Relaxed structures from a DFT study of interstitial H in amorphous In-Ga-Zn oxide (In:Ga:Zn = 2:1:3)

They can include metastable forms and reference structures, such as a clean host or a free molecule. Learned potentials proposed many of the starting structures, and made any amorphous part.

A periodic cell (Ga12HIn24O90Zn36, charge +1), relaxed in r2SCAN:
163
Lattice="12.759 0 0 0 12.759 0 0 0 12.759" pbc="T T T"
O 3.216 2.099 0.143
Zn 4.584 3.439 0.096
O 9.994 3.646 0.09
O 7.436 4.805 0.289
Zn 9.23 0.26 0.424
O 5.608 0.492 0.475
Zn 10.661 5.556 0.527
O 3.419 4.924 0.6
Ga 12.055 9.181 0.64
Zn 1.251 11.569 0.595
H 8.061 5.473 0.722
Zn 11.579 2.657 0.757
Ga 8.392 3.255 0.86
O 10.871 10.582 0.945
Zn 6.48 11.501 0.957
In 1.312 4.954 1.065
O 0.93 9.753 1.126
O 6.054 7.088 1.23
O 5.305 9.942 1.289
Zn 2.252 8.452 1.373
Zn 1.799 1.869 1.492
O 12.066 4.615 1.525
O 11.413 7.684 1.46
O 9.156 6.039 1.769
Zn 9.469 7.965 1.753
O 1.13 0.142 1.941
O 5.376 3.388 1.924
Zn 5.974 5.288 1.905
O 1.603 6.748 2.192
O 9.124 12.489 2.259
In 5.776 1.328 2.402
O 8.125 2.468 2.48
Zn 5.682 8.44 2.536
Zn 4.269 10.792 2.633
Ga 10.104 10.992 2.583
O 11.49 2.005 2.698
O 1.7 3.55 2.662
O 5.859 11.965 2.908
O 3.676 1.402 3.007
Zn 12.515 7.311 2.974
O 3.475 8.573 3.01
O 9.192 9.44 2.953
Zn 9.708 1.357 3.077
In 3.703 3.551 3.24
Zn 12.632 0.48 3.34
Ga 2.984 6.798 3.415
In 11.797 4.018 3.524
O 4.357 5.606 3.459
Ga 8.836 5.677 3.517
O 7.116 5.001 3.652
O 2.885 11.193 3.782
O 11.303 11.63 3.905
O 0.255 8.906 3.998
Ga 2.864 0.237 4.175
O 12.257 5.933 4.235
O 6.439 8.184 4.283
O 6.334 1.494 4.438
O 9.719 4.283 4.436
Zn 5.988 6.298 4.527
In 7.881 3.007 4.598
O 9.255 6.985 4.712
In 2.17 9.415 4.713
O 1.278 0.944 4.831
In 8.468 8.918 4.876
Ga 11.991 10.094 4.925
O 9.418 1.427 5.042
In 6.168 12.105 4.955
O 2.39 7.007 5.138
O 8.048 11.12 5.171
O 12.358 3.28 5.335
O 3.614 3.389 5.398
O 4.066 0.155 5.656
In 1.56 3.031 5.745
In 9.847 12.128 5.653
O 10.406 9.86 5.814
O 0.587 10.887 5.868
Zn 9.986 5.759 6.016
In 0.494 6.366 5.972
Zn 10.932 2.222 6.053
In 5.217 1.993 6.216
Zn 3.525 5.607 6.173
O 5.523 10.32 6.216
O 6.783 3.383 6.326
O 5.303 6.318 6.36
Zn 0.656 0.015 6.524
Zn 5.723 8.348 6.512
O 11.473 0.356 6.641
O 2.789 9.511 6.678
O 1.854 4.982 6.943
O 7.756 8.628 6.905
O 6.436 0.018 7.029
O 12.741 8.206 6.993
O 11.507 5.764 7.144
In 3.813 11.261 7.057
Zn 6.69 5.07 7.165
In 7.413 10.795 7.259
O 1.004 2.111 7.524
O 8.579 5.559 7.522
O 9.351 11.57 7.748
In 0.967 9.912 7.755
Zn 10.421 9.864 7.828
O 10.703 2.816 7.909
O 2.042 12.206 7.972
O 4.578 1.855 8.232
Ga 11.755 7.217 8.227
Zn 8.298 7.393 8.339
Zn 9.429 4.1 8.454
O 5.342 8.178 8.556
In 10.892 0.047 8.664
In 2.552 1.452 8.715
Ga 12.373 2.744 8.683
O 10.208 8.108 8.746
O 11.935 10.825 8.692
Zn 5.612 0.203 8.767
O 5.825 4.976 8.938
Zn 1.807 5.014 8.983
O 4.366 11.152 9.129
O 7.215 10.311 9.24
Ga 4.928 6.593 9.343
Zn 4.746 3.394 9.539
O 0.239 6.825 9.485
O 12.362 1.166 9.648
Ga 5.504 9.738 9.573
O 0.219 4.076 9.707
O 3.132 6.329 9.699
O 1.699 9.611 9.702
O 2.824 3.387 9.783
O 9.402 0.683 9.995
O 8.762 3.611 10.183
O 7.974 6.945 10.319
In 2.279 11.475 10.331
O 6.451 0.133 10.391
In 8.2 11.754 10.375
O 2.771 0.704 10.616
O 9.83 10.286 10.727
Zn 11.813 10.61 10.663
In 7.185 4.894 10.767
Zn 12.315 5.447 10.815
In 1.152 8.014 10.923
In 9.929 7.955 10.902
Ga 9.492 2.179 11.178
O 5.453 6.34 11.184
O 5.718 3.298 11.261
O 5.621 9.318 11.337
Zn 2.046 2.615 11.379
O 10.709 6.144 11.478
O 0.393 11.755 11.516
Zn 12.504 0.829 11.568
O 12.027 8.829 11.558
Zn 6.37 1.478 11.669
In 3.402 6.216 11.811
O 1.168 6.002 11.956
In 6.758 7.767 12.118
O 10.716 1.168 12.316
O 2.877 8.215 12.275
Zn 3.83 0.356 12.394
O 3.079 11.337 12.374
O 8.102 1.829 12.451
Zn 4.141 9.739 12.454
O 8.004 11.599 12.547
O 0.549 2.399 12.583
Zn 9.301 10.216 12.626
O 8.717 8.365 12.688

A periodic cell (Ga12HIn24O90Zn36, charge +1), relaxed in HSE06:
163
Lattice="12.759 0 0 0 12.759 0 0 0 12.759" pbc="T T T"
O 3.226 2.079 0.127
Zn 4.572 3.439 0.106
O 10.006 3.653 0.124
O 7.447 4.796 0.296
Zn 9.232 0.259 0.427
O 5.607 0.496 0.493
Zn 10.659 5.549 0.538
O 3.407 4.931 0.553
Zn 1.24 11.565 0.585
H 8.063 5.465 0.727
Ga 12.043 9.187 0.653
Zn 11.592 2.664 0.751
Ga 8.409 3.253 0.868
O 10.851 10.574 0.956
Zn 6.48 11.509 0.975
In 1.325 4.981 1.067
O 0.922 9.75 1.118
O 6.072 7.082 1.221
O 5.297 9.95 1.293
Zn 2.245 8.453 1.367
Zn 1.802 1.874 1.471
O 12.091 4.628 1.535
O 11.409 7.702 1.486
O 9.15 6.04 1.78
Zn 9.463 7.966 1.751
O 1.119 0.151 1.918
O 5.355 3.385 1.941
Zn 5.987 5.282 1.915
O 1.613 6.756 2.197
O 9.138 12.497 2.26
In 5.734 1.322 2.416
O 8.139 2.485 2.49
Zn 5.708 8.439 2.517
O 1.73 3.558 2.621
Ga 10.089 10.991 2.592
O 11.492 2.018 2.696
Zn 4.268 10.783 2.658
O 5.844 11.968 2.931
O 3.667 1.404 3.026
Zn 12.522 7.316 2.988
O 3.464 8.591 3.015
O 9.171 9.444 2.955
Zn 9.712 1.365 3.084
Zn 12.647 0.499 3.332
In 3.695 3.553 3.255
Ga 2.984 6.82 3.424
In 11.793 4.027 3.521
O 4.338 5.611 3.474
Ga 8.832 5.676 3.523
O 7.114 5.006 3.66
O 2.876 11.203 3.796
O 11.287 11.626 3.912
O 0.254 8.92 4.009
Ga 2.872 0.24 4.2
O 12.281 5.925 4.239
O 6.447 8.186 4.274
O 6.33 1.49 4.431
O 9.718 4.285 4.435
Zn 5.98 6.306 4.526
In 7.877 3.001 4.589
O 9.244 6.985 4.715
In 2.156 9.435 4.712
O 1.286 0.94 4.842
In 8.47 8.916 4.877
Ga 11.982 10.101 4.928
O 9.413 1.426 5.044
In 6.182 12.108 4.964
O 2.379 7.026 5.139
O 8.052 11.123 5.172
O 12.373 3.258 5.305
O 3.598 3.355 5.392
O 4.08 0.145 5.668
In 9.844 12.131 5.652
In 1.557 3.032 5.763
O 10.401 9.85 5.809
O 0.568 10.886 5.884
Zn 9.979 5.757 6.019
In 0.491 6.377 5.974
Zn 10.932 2.226 6.053
In 5.219 1.984 6.208
Zn 3.515 5.649 6.169
O 5.532 10.326 6.223
O 6.772 3.373 6.303
O 5.31 6.315 6.364
Zn 0.648 0.012 6.525
Zn 5.745 8.351 6.524
O 11.461 0.358 6.645
O 2.775 9.531 6.665
O 1.852 4.989 6.922
O 7.769 8.636 6.907
O 6.455 0.016 7.021
O 12.753 8.208 7.005
O 11.512 5.794 7.133
In 3.819 11.252 7.058
Zn 6.687 5.046 7.169
In 7.422 10.799 7.253
O 1.017 2.116 7.537
O 8.577 5.547 7.526
O 9.355 11.567 7.725
In 0.967 9.911 7.754
Zn 10.421 9.859 7.82
O 10.715 2.848 7.895
O 2.052 12.208 7.966
O 4.587 1.847 8.219
Ga 11.764 7.225 8.233
Zn 8.319 7.38 8.337
Zn 9.423 4.092 8.474
O 5.353 8.169 8.565
In 10.881 0.032 8.655
In 2.573 1.441 8.697
Ga 12.373 2.744 8.681
O 11.928 10.826 8.692
Zn 5.63 0.196 8.763
O 10.213 8.102 8.76
O 5.842 4.967 8.95
Zn 1.827 4.985 8.969
O 4.376 11.144 9.113
O 7.208 10.338 9.229
Ga 4.948 6.582 9.349
Zn 4.754 3.381 9.543
O 0.235 6.859 9.502
O 12.32 1.171 9.636
Ga 5.511 9.736 9.566
O 0.215 4.093 9.681
O 3.157 6.298 9.684
O 1.681 9.623 9.703
O 2.83 3.361 9.767
O 9.391 0.656 9.983
O 8.759 3.599 10.201
O 7.975 6.921 10.333
In 2.253 11.479 10.33
O 6.457 0.142 10.395
In 8.187 11.745 10.392
O 2.761 0.691 10.591
O 9.814 10.275 10.727
Zn 11.8 10.599 10.659
In 7.18 4.879 10.781
Zn 12.337 5.463 10.814
In 9.925 7.938 10.91
In 1.134 8.038 10.939
Ga 9.477 2.147 11.163
O 5.452 6.335 11.187
O 5.72 3.295 11.268
O 5.631 9.3 11.325
Zn 2.057 2.587 11.37
O 10.726 6.152 11.489
O 0.381 11.759 11.507
Zn 12.487 0.832 11.553
O 12.02 8.835 11.575
Zn 6.38 1.476 11.686
In 3.392 6.23 11.786
O 1.172 6.029 11.963
In 6.762 7.752 12.108
O 10.701 1.177 12.298
O 2.873 8.22 12.264
O 3.075 11.329 12.349
Zn 3.836 0.339 12.383
Zn 4.154 9.74 12.441
O 8.111 1.834 12.459
O 0.547 2.389 12.56
Zn 9.294 10.204 12.621
O 8.003 11.596 12.553
O 8.711 8.356 12.678

A periodic cell (Ga12HIn24O90Zn36, charge -1), relaxed in r2SCAN:
163
Lattice="12.759 0 0 0 12.759 0 0 0 12.759" pbc="T T T"
O 9.914 3.591 0.072
O 3.287 2.165 0.174
Zn 4.765 3.532 0.225
O 7.163 4.546 0.19
Zn 9.222 0.254 0.43
O 5.585 0.444 0.471
O 3.426 4.936 0.573
Zn 10.473 5.484 0.554
Zn 1.239 11.559 0.569
Zn 11.571 2.648 0.673
Ga 12.043 9.182 0.661
Ga 8.277 3.239 0.841
Zn 6.469 11.482 0.939
In 1.355 4.989 0.976
O 10.897 10.612 0.966
O 0.951 9.726 1.065
O 6.145 7.22 1.179
O 12.125 4.604 1.285
Zn 2.305 8.461 1.346
O 5.276 9.956 1.277
Zn 1.832 1.828 1.472
O 11.393 7.703 1.487
Zn 7.009 5.639 1.773
Zn 9.438 7.949 1.788
O 1.133 0.105 1.929
O 9.058 6.08 1.857
O 5.365 3.309 2.072
O 1.63 6.766 2.142
O 9.128 12.506 2.262
In 5.658 1.274 2.412
O 8.135 2.487 2.5
Zn 5.685 8.464 2.545
O 11.536 1.943 2.602
O 1.632 3.563 2.643
Zn 4.216 10.762 2.626
Ga 10.085 11.004 2.592
O 5.808 11.925 2.909
O 3.552 1.352 2.98
Zn 9.717 1.427 3.044
H 10.272 4.339 3.021
Zn 12.518 7.317 2.961
O 3.532 8.551 2.967
O 9.195 9.445 2.97
In 3.676 3.549 3.234
Zn 12.597 0.428 3.309
In 12.141 3.953 3.314
Ga 2.934 6.833 3.441
O 7.303 5.022 3.649
Ga 9.202 5.419 3.665
O 2.813 11.138 3.762
O 4.155 5.553 3.854
O 11.281 11.626 3.915
O 0.202 8.94 3.968
O 12.485 5.86 4.138
Ga 2.772 0.185 4.157
O 6.483 8.12 4.265
O 6.251 1.424 4.452
Zn 6.036 6.201 4.464
In 7.731 2.975 4.622
O 9.443 6.918 4.727
O 1.204 0.91 4.812
In 2.108 9.41 4.763
In 8.53 8.822 4.876
Ga 11.948 10.095 4.937
In 6.155 12.06 4.944
O 9.323 1.381 4.98
O 2.304 7.201 5.136
O 12.303 3.272 5.239
O 8.036 11.093 5.167
O 9.388 4.143 5.256
O 3.514 3.239 5.368
O 3.997 0.087 5.622
In 9.814 12.174 5.641
In 1.481 3.029 5.724
O 10.375 9.852 5.834
Zn 10.639 2.554 5.938
O 0.545 10.907 5.866
Zn 3.541 5.616 5.992
In 0.457 6.403 5.962
In 5.074 1.93 6.197
O 5.495 10.271 6.195
O 6.538 3.387 6.298
Zn 9.806 5.783 6.274
O 5.329 6.327 6.327
Zn 5.743 8.307 6.437
Zn 0.547 0.047 6.506
O 11.396 0.43 6.627
O 2.745 9.549 6.724
O 1.875 5.021 6.852
O 7.767 8.604 6.888
O 12.715 8.263 6.984
O 6.35 12.713 7.037
In 3.807 11.264 7.063
Zn 6.644 5.039 7.181
O 11.5 5.827 7.151
In 7.399 10.765 7.231
O 0.94 2.128 7.5
O 8.448 5.615 7.732
O 9.306 11.589 7.748
Zn 10.384 9.9 7.848
In 0.931 9.973 7.772
O 10.628 2.856 7.899
O 1.993 12.205 7.989
O 4.479 1.791 8.228
Ga 11.735 7.282 8.225
Zn 8.2 7.475 8.44
Zn 9.345 4.094 8.511
O 5.387 8.158 8.541
In 10.844 0.114 8.625
Ga 12.308 2.786 8.635
In 2.443 1.449 8.728
O 11.903 10.873 8.686
Zn 5.565 0.201 8.784
O 10.18 8.145 8.769
Zn 1.8 5.031 8.913
O 5.771 4.939 8.951
O 4.345 11.129 9.131
O 7.224 10.282 9.219
Ga 4.915 6.575 9.302
Zn 4.674 3.357 9.496
O 0.195 6.903 9.499
Ga 5.505 9.727 9.55
O 12.34 1.214 9.618
O 0.157 4.167 9.589
O 2.747 3.39 9.744
O 3.122 6.327 9.653
O 1.673 9.633 9.712
O 9.365 0.707 9.975
O 8.675 3.581 10.21
In 2.295 11.483 10.328
O 6.432 0.096 10.388
O 7.973 6.982 10.378
In 8.195 11.75 10.361
O 2.774 0.717 10.625
O 9.832 10.33 10.718
Zn 11.799 10.638 10.653
In 7.088 4.833 10.836
Zn 12.313 5.477 10.804
In 9.957 7.939 10.93
In 1.143 8.049 10.94
Ga 9.448 2.176 11.205
O 5.594 3.204 11.199
O 5.447 6.378 11.151
O 5.638 9.358 11.319
Zn 2.134 2.635 11.415
Zn 12.511 0.836 11.524
O 10.711 6.124 11.517
O 0.396 11.763 11.492
O 12.003 8.851 11.57
Zn 6.331 1.454 11.666
In 3.427 6.226 11.774
O 1.206 6.043 11.883
In 6.811 7.812 12.059
O 2.907 8.23 12.239
O 10.713 1.143 12.281
Zn 3.808 0.39 12.408
Zn 4.153 9.759 12.431
O 3.079 11.352 12.365
O 8.072 1.748 12.455
O 0.586 2.345 12.545
O 7.998 11.576 12.541
Zn 9.343 10.243 12.623
O 8.773 8.402 12.693

A periodic cell (Ga12HIn24O90Zn36, charge -1), relaxed in HSE06:
163
Lattice="12.759 0 0 0 12.759 0 0 0 12.759" pbc="T T T"
O 9.931 3.586 0.057
O 3.281 2.135 0.168
Zn 4.736 3.518 0.241
O 7.179 4.54 0.196
Zn 9.216 0.251 0.444
O 5.573 0.439 0.484
O 3.409 4.937 0.512
Zn 10.493 5.474 0.549
Zn 1.231 11.547 0.55
Zn 11.581 2.644 0.675
Ga 12.03 9.189 0.674
Ga 8.305 3.249 0.845
Zn 6.455 11.481 0.947
In 1.367 5.009 0.973
O 0.946 9.714 1.048
O 10.875 10.604 0.984
O 6.186 7.241 1.159
O 12.151 4.605 1.283
Zn 2.303 8.451 1.332
O 5.256 9.965 1.274
Zn 1.817 1.825 1.461
O 11.397 7.715 1.507
Zn 7.047 5.664 1.755
Zn 9.443 7.952 1.781
O 1.109 0.101 1.9
O 9.077 6.074 1.857
O 5.321 3.27 2.092
O 1.641 6.768 2.143
O 9.139 12.519 2.277
In 5.562 1.237 2.426
O 8.214 2.558 2.52
Zn 5.695 8.463 2.527
O 11.557 1.956 2.606
O 1.647 3.571 2.617
Ga 10.065 11.004 2.607
Zn 4.201 10.733 2.655
O 3.542 8.547 2.947
O 5.775 11.911 2.936
O 3.506 1.331 3
H 10.315 4.374 3.031
Zn 12.528 7.322 2.974
O 9.175 9.445 2.972
Zn 9.739 1.439 3.06
Zn 12.608 0.428 3.304
In 3.655 3.538 3.265
In 12.158 3.965 3.31
Ga 2.93 6.852 3.448
O 7.295 5.04 3.638
Ga 9.194 5.42 3.666
O 2.796 11.128 3.791
O 4.119 5.549 3.88
O 11.263 11.621 3.928
O 0.192 8.954 3.976
O 12.538 5.856 4.141
Ga 2.768 0.17 4.2
O 6.485 8.123 4.261
O 6.247 1.418 4.43
Zn 6.026 6.205 4.465
In 7.724 2.976 4.598
O 9.437 6.92 4.725
O 1.196 0.888 4.831
In 2.073 9.425 4.787
In 8.533 8.818 4.876
Ga 11.93 10.1 4.945
O 9.326 1.387 4.991
In 6.172 12.063 4.951
O 2.298 7.236 5.137
O 12.32 3.266 5.223
O 9.371 4.147 5.237
O 8.044 11.104 5.168
O 3.493 3.168 5.363
O 4.007 0.072 5.641
In 9.809 12.19 5.646
In 1.476 3.018 5.742
O 10.366 9.834 5.834
Zn 10.634 2.583 5.934
O 0.525 10.892 5.887
Zn 3.531 5.691 5.997
In 0.459 6.406 5.968
In 5.085 1.916 6.189
O 5.507 10.284 6.206
O 6.525 3.385 6.26
Zn 9.806 5.777 6.267
O 5.339 6.332 6.335
Zn 5.77 8.314 6.441
Zn 0.534 0.034 6.521
O 11.388 0.424 6.646
O 2.732 9.564 6.73
O 1.885 5.029 6.829
O 7.781 8.617 6.888
O 12.732 8.258 6.993
O 6.375 12.725 7.023
O 11.504 5.853 7.138
In 3.811 11.252 7.066
Zn 6.644 5.016 7.182
In 7.409 10.773 7.224
O 0.956 2.134 7.52
O 8.451 5.604 7.726
O 9.31 11.593 7.728
Zn 10.382 9.902 7.843
In 0.925 9.965 7.782
O 10.64 2.896 7.888
O 2 12.206 7.991
O 4.5 1.786 8.216
Ga 11.741 7.289 8.227
Zn 8.222 7.46 8.435
Zn 9.335 4.088 8.539
O 5.4 8.153 8.549
In 10.826 0.106 8.627
Ga 12.309 2.787 8.636
In 2.477 1.44 8.706
O 11.898 10.873 8.685
Zn 5.59 0.193 8.776
O 10.185 8.143 8.781
Zn 1.83 4.995 8.895
O 5.793 4.929 8.963
O 4.356 11.127 9.115
O 7.216 10.323 9.207
Ga 4.941 6.566 9.304
Zn 4.689 3.344 9.505
O 0.183 6.942 9.517
Ga 5.515 9.73 9.538
O 12.291 1.224 9.614
O 0.165 4.183 9.563
O 3.152 6.294 9.631
O 2.76 3.363 9.732
O 1.657 9.642 9.718
O 9.356 0.699 9.978
O 8.659 3.57 10.227
In 2.267 11.489 10.319
O 6.437 0.11 10.393
O 7.977 6.973 10.382
In 8.184 11.756 10.381
O 2.767 0.706 10.598
Zn 11.784 10.633 10.648
O 9.816 10.342 10.713
Zn 12.338 5.49 10.795
In 7.077 4.817 10.857
In 9.959 7.92 10.933
In 1.118 8.074 10.961
Ga 9.443 2.164 11.215
O 5.592 3.2 11.218
O 5.449 6.375 11.152
O 5.649 9.351 11.303
Zn 2.138 2.607 11.406
Zn 12.491 0.838 11.515
O 10.725 6.124 11.512
O 0.384 11.767 11.478
O 11.985 8.86 11.586
Zn 6.344 1.454 11.687
In 3.416 6.239 11.74
O 1.208 6.072 11.887
In 6.82 7.812 12.035
O 2.905 8.231 12.221
O 10.701 1.139 12.283
O 3.07 11.341 12.331
Zn 3.808 0.371 12.385
Zn 4.162 9.758 12.411
O 8.077 1.753 12.478
O 0.58 2.34 12.524
Zn 9.34 10.236 12.613
O 7.995 11.573 12.554
O 8.78 8.395 12.676

A periodic cell (Ga12HIn24O90Zn36, charge +1), relaxed in r2SCAN:
163
Lattice="12.759 0 0 0 12.759 0 0 0 12.759" pbc="T T T"
O 3.229 2.118 0.143
Zn 4.644 3.442 0.096
O 7.198 4.648 0.187
Zn 9.258 0.328 0.383
O 5.604 0.478 0.479
O 3.462 4.928 0.581
Zn 11.071 6.058 0.639
Ga 12.117 9.28 0.621
Zn 1.272 11.617 0.571
Zn 11.595 2.749 0.756
Ga 8.055 3.195 0.855
O 9.818 3.68 0.857
O 10.906 10.641 0.922
Zn 6.502 11.504 0.957
In 1.397 4.94 1.071
O 0.993 9.801 1.126
H 9.728 4.58 1.245
O 6.053 7.119 1.233
O 5.299 9.968 1.279
Zn 2.294 8.472 1.361
Zn 1.839 1.878 1.511
O 12.139 4.666 1.486
O 11.484 7.807 1.5
Zn 6.165 5.28 1.775
Zn 9.447 7.993 1.791
O 1.105 0.174 1.918
O 5.375 3.388 1.947
O 9.427 6.073 1.877
O 1.626 6.766 2.176
O 9.191 12.534 2.2
In 5.792 1.316 2.425
O 7.906 2.296 2.464
Zn 5.673 8.465 2.531
Zn 4.268 10.825 2.617
Ga 10.135 11.031 2.564
O 11.488 2.038 2.69
O 1.731 3.552 2.68
O 9.211 9.487 2.947
O 5.878 11.958 2.914
O 3.672 1.388 3.005
Zn 9.677 1.429 3.026
Zn 12.59 7.358 3.014
O 3.5 8.578 3.007
Zn 12.624 0.518 3.331
In 3.738 3.552 3.257
Ga 2.987 6.815 3.424
In 11.771 4.047 3.503
Ga 8.882 5.686 3.544
O 7.157 5.004 3.588
O 4.31 5.594 3.582
O 2.876 11.198 3.765
O 11.313 11.659 3.9
O 0.28 8.968 3.979
Ga 2.862 0.236 4.185
O 12.245 5.954 4.218
O 6.46 8.183 4.263
O 6.287 1.465 4.494
O 9.703 4.25 4.454
Zn 6.005 6.29 4.47
In 7.837 2.989 4.58
In 2.193 9.421 4.719
O 1.27 0.948 4.819
O 9.234 6.987 4.766
In 8.472 8.929 4.868
Ga 12.001 10.131 4.913
O 9.395 1.428 5
In 6.14 12.089 4.97
O 2.351 7.062 5.131
O 8.031 11.116 5.157
O 12.343 3.295 5.313
O 3.607 3.355 5.409
In 9.825 12.133 5.619
O 4.042 0.132 5.676
In 1.545 3.03 5.718
O 10.411 9.853 5.776
O 0.586 10.904 5.883
Zn 10.899 2.239 6.016
In 0.485 6.357 5.969
Zn 3.535 5.603 6.095
Zn 9.96 5.764 6.056
In 5.191 1.99 6.232
O 5.508 10.297 6.209
O 6.759 3.395 6.311
O 5.317 6.317 6.323
Zn 0.647 0.029 6.514
Zn 5.732 8.327 6.49
O 11.454 0.364 6.604
O 2.782 9.507 6.692
O 1.863 4.982 6.902
O 7.76 8.622 6.898
O 12.724 8.197 6.989
O 11.506 5.745 7.148
In 3.811 11.248 7.079
O 6.425 12.739 7.052
Zn 6.679 5.078 7.156
In 7.405 10.778 7.252
O 0.975 2.091 7.493
O 8.561 5.571 7.541
In 0.96 9.9 7.749
O 9.355 11.526 7.702
Zn 10.411 9.817 7.781
O 10.659 2.812 7.883
O 2.028 12.194 7.996
O 4.553 1.812 8.231
Ga 11.751 7.203 8.226
Zn 9.428 4.127 8.448
Zn 8.264 7.406 8.363
O 5.341 8.145 8.541
Ga 12.336 2.73 8.642
In 10.904 12.737 8.613
In 2.516 1.448 8.706
O 10.203 8.084 8.748
O 11.918 10.786 8.678
Zn 5.594 0.174 8.781
Zn 1.796 5.008 8.946
O 5.818 4.951 8.93
O 4.361 11.112 9.146
O 7.222 10.225 9.22
Ga 4.919 6.564 9.327
Zn 4.706 3.382 9.486
O 0.229 6.816 9.489
O 12.308 1.159 9.616
O 0.185 4.076 9.644
Ga 5.501 9.691 9.576
O 2.784 3.383 9.744
O 3.118 6.32 9.686
O 1.668 9.619 9.707
O 9.375 0.54 9.931
O 8.808 3.618 10.2
O 7.994 6.916 10.338
In 2.267 11.482 10.32
O 6.453 0.047 10.391
In 8.174 11.635 10.39
O 2.75 0.715 10.615
Zn 11.818 10.589 10.647
O 9.835 10.23 10.739
In 7.135 4.827 10.826
Zn 12.335 5.416 10.807
In 9.928 7.916 10.905
In 1.168 8.001 10.912
Ga 9.388 2.049 10.978
O 5.645 3.188 11.176
O 5.445 6.333 11.162
O 5.665 9.287 11.342
Zn 2.07 2.619 11.38
Zn 12.486 0.886 11.544
O 10.748 6.115 11.544
O 0.354 11.793 11.51
Zn 6.322 1.414 11.641
O 12.051 8.822 11.57
In 3.414 6.225 11.799
O 1.17 6.003 11.963
In 6.798 7.706 12.124
O 10.677 1.407 12.235
O 2.891 8.225 12.257
O 3.085 11.34 12.347
Zn 3.821 0.365 12.4
O 8.098 1.82 12.357
Zn 4.171 9.749 12.427
O 0.545 2.432 12.569
Zn 9.322 10.201 12.647
O 8.046 11.609 12.56
O 8.754 8.352 12.71

A periodic cell (Ga12HIn24O90Zn36, charge +1), relaxed in HSE06:
163
Lattice="12.759 0 0 0 12.759 0 0 0 12.759" pbc="T T T"
O 3.234 2.112 0.127
Zn 4.63 3.452 0.118
O 7.219 4.612 0.181
Zn 9.269 0.309 0.377
O 5.604 0.494 0.494
O 3.452 4.952 0.549
Zn 11.066 6.045 0.64
Ga 12.1 9.272 0.635
Zn 1.257 11.605 0.562
Zn 11.609 2.747 0.761
Ga 8.085 3.172 0.853
O 9.832 3.685 0.88
O 10.885 10.621 0.938
Zn 6.5 11.519 0.97
In 1.406 4.962 1.073
O 0.985 9.787 1.103
O 6.077 7.106 1.223
H 9.728 4.576 1.278
Zn 2.292 8.466 1.347
O 5.292 9.981 1.275
Zn 1.836 1.881 1.485
O 12.156 4.669 1.495
O 11.475 7.797 1.506
Zn 6.237 5.269 1.758
Zn 9.442 7.983 1.789
O 1.083 0.184 1.885
O 9.423 6.06 1.894
O 5.348 3.411 1.979
O 1.623 6.772 2.181
O 9.201 12.536 2.197
In 5.776 1.325 2.436
O 7.896 2.303 2.47
Zn 5.675 8.461 2.506
O 1.754 3.554 2.64
Zn 4.271 10.823 2.634
Ga 10.118 11.025 2.575
O 11.485 2.048 2.696
O 5.869 11.966 2.929
O 3.674 1.373 3.007
Zn 9.678 1.424 3.037
Zn 12.582 7.366 3.027
O 3.508 8.576 2.985
O 9.2 9.479 2.952
Zn 12.639 0.531 3.325
In 3.723 3.532 3.284
Ga 2.954 6.849 3.444
In 11.768 4.053 3.502
O 7.148 5.019 3.592
Ga 8.878 5.685 3.56
O 4.191 5.573 3.788
O 2.867 11.196 3.773
O 11.288 11.659 3.909
O 0.258 8.998 3.965
Ga 2.878 0.232 4.203
O 12.266 5.945 4.223
O 6.472 8.182 4.237
O 6.289 1.458 4.492
O 9.694 4.246 4.455
Zn 5.998 6.303 4.475
In 7.833 2.977 4.579
In 2.158 9.446 4.727
O 1.279 0.933 4.821
O 9.229 6.987 4.773
In 8.466 8.925 4.868
Ga 11.98 10.139 4.918
O 9.389 1.428 5.004
In 6.153 12.086 4.974
O 2.299 7.163 5.13
O 8.037 11.117 5.157
O 12.358 3.271 5.284
O 3.589 3.248 5.407
In 9.819 12.139 5.624
O 4.062 0.104 5.68
In 1.542 3.022 5.733
O 10.399 9.848 5.778
O 0.563 10.897 5.895
Zn 10.901 2.241 6.016
Zn 3.547 5.648 6.006
In 0.483 6.381 5.971
Zn 9.958 5.766 6.067
In 5.199 1.966 6.231
O 5.521 10.298 6.221
O 6.747 3.386 6.29
O 5.34 6.329 6.34
Zn 0.643 0.024 6.51
Zn 5.752 8.33 6.516
O 11.445 0.366 6.609
O 2.764 9.54 6.687
O 1.888 5 6.837
O 7.774 8.632 6.901
O 12.727 8.214 7
O 6.441 12.735 7.043
O 11.52 5.781 7.138
In 3.821 11.239 7.081
Zn 6.677 5.057 7.16
In 7.415 10.783 7.247
O 0.988 2.097 7.505
O 8.563 5.557 7.545
O 9.358 11.534 7.687
Zn 10.411 9.82 7.781
In 0.958 9.907 7.754
O 10.674 2.843 7.869
O 2.038 12.2 7.989
O 4.566 1.797 8.225
Ga 11.761 7.22 8.234
Zn 8.287 7.392 8.359
Zn 9.416 4.112 8.468
Ga 12.341 2.74 8.637
O 5.352 8.14 8.56
In 10.901 12.735 8.605
In 2.539 1.436 8.687
O 11.911 10.796 8.682
Zn 5.612 0.159 8.778
O 10.207 8.082 8.762
O 5.84 4.939 8.945
Zn 1.835 4.981 8.9
O 4.376 11.113 9.132
O 7.217 10.257 9.211
Ga 4.941 6.551 9.328
Zn 4.718 3.364 9.492
O 0.232 6.865 9.503
O 12.272 1.177 9.609
O 0.194 4.114 9.592
Ga 5.511 9.694 9.571
O 2.791 3.358 9.719
O 3.146 6.283 9.667
O 1.654 9.639 9.712
O 9.387 0.517 9.939
O 8.793 3.596 10.211
O 7.993 6.899 10.35
In 2.24 11.494 10.324
O 6.477 0.066 10.389
In 8.171 11.633 10.403
O 2.739 0.708 10.594
Zn 11.801 10.582 10.649
O 9.818 10.216 10.742
In 7.128 4.812 10.835
Zn 12.371 5.439 10.794
In 9.919 7.896 10.911
In 1.15 8.034 10.931
Ga 9.388 2.029 10.976
O 5.64 3.188 11.192
O 5.445 6.329 11.165
O 5.673 9.279 11.333
Zn 2.081 2.602 11.364
Zn 12.474 0.894 11.531
O 10.769 6.12 11.539
O 0.34 11.799 11.501
O 12.042 8.828 11.585
Zn 6.334 1.418 11.651
In 3.404 6.236 11.77
O 1.176 6.029 11.97
In 6.795 7.7 12.111
O 10.673 1.411 12.236
O 2.891 8.229 12.238
O 3.08 11.341 12.328
Zn 3.825 0.358 12.398
O 8.111 1.806 12.362
Zn 4.179 9.755 12.413
O 0.543 2.438 12.541
Zn 9.311 10.183 12.644
O 8.046 11.598 12.563
O 8.746 8.335 12.705
